Relaxed structures from a DFT study of a free-standing (0001) film of 8 cation layers cut from α (corundum, R-3c) Al2O3; indexed on a 4.8 × 4.8 × 13.0 Å cell, in-plane lattice relaxed, with areas as cut, bare

They can include metastable forms, forms that only their symmetry keeps from distorting, and reference structures, such as a clean host or a free molecule. Many lattices were held, and may come from another functional. Learned potentials proposed many of the starting structures, and made any amorphous part.

A film (16 Al and 24 O atoms), relaxed in r2SCAN+rVV10 with the lattice free:
40
Lattice="4.7908 0.0002 0 2.3956 4.1488 0 0 0 29.3" pbc="T T F"
Al 2.399 4.138 7.003
O 1.692 0.03 7.123
O 3.915 1.432 7.123
O 1.589 2.656 7.123
Al 4.794 2.756 7.981
Al 2.399 1.373 8.25
O 5.534 1.464 9.255
O 3.305 2.76 9.255
O 5.542 4.043 9.255
Al 2.399 4.139 10.133
Al 4.794 2.756 10.579
O 4.066 1.263 11.425
O 1.66 2.872 11.425
O 3.865 4.133 11.425
Al 2.399 1.373 12.246
Al 2.399 4.139 12.754
O 3.131 0.105 13.575
O 0.934 1.373 13.575
O 3.131 2.641 13.575
Al 4.794 2.756 14.406
Al 2.399 1.373 14.894
O 4.062 1.488 15.725
O 6.258 2.756 15.725
O 4.062 4.024 15.725
Al 2.399 4.139 16.546
Al 4.794 2.756 17.054
O 0.742 1.257 17.875
O 3.127 2.866 17.875
O 5.723 4.145 17.875
Al 2.399 1.373 18.721
Al 2.399 4.139 19.167
O 1.65 0.086 20.045
O 3.887 1.369 20.045
O 1.658 2.665 20.045
Al 4.794 2.756 21.05
Al 2.399 1.373 21.318
O 5.603 1.473 22.177
O 3.278 2.697 22.177
O 5.501 4.099 22.177
Al 2.399 4.139 22.297
